Relaxed crystal structures

Bi2GeTe4 (R-3m), relaxed in vdW-DF-cx:
{"group": "R-3m", "cell": {"a": 4.327, "c": 40.993}, "sites": [["Bi", "6c", 0, 0, 0.4241], ["Ge", "3a", 0, 0, 0], ["Te", "6c", 0, 0, 0.1338], ["Te", "6c", 0, 0, 0.2934]]}

SmBiTe3 (R3m), relaxed in r2SCAN+rVV10:
{"group": "R3m", "cell": {"a": 4.406, "c": 31.479}, "sites": [["Sm", "3a", 0, 0, 0], ["Bi", "3a", 0, 0, 0.2021], ["Te", "3a", 0, 0, 0.3861], ["Te", "3a", 0, 0, 0.6038], ["Te", "3a", 0, 0, 0.816]]}

HoBiTe3 (R3m), relaxed in r2SCAN+rVV10:
{"group": "R3m", "cell": {"a": 4.348, "c": 31.32}, "sites": [["Ho", "3a", 0, 0, 0], ["Bi", "3a", 0, 0, 0.2027], ["Te", "3a", 0, 0, 0.3845], ["Te", "3a", 0, 0, 0.6059], ["Te", "3a", 0, 0, 0.8154]]}
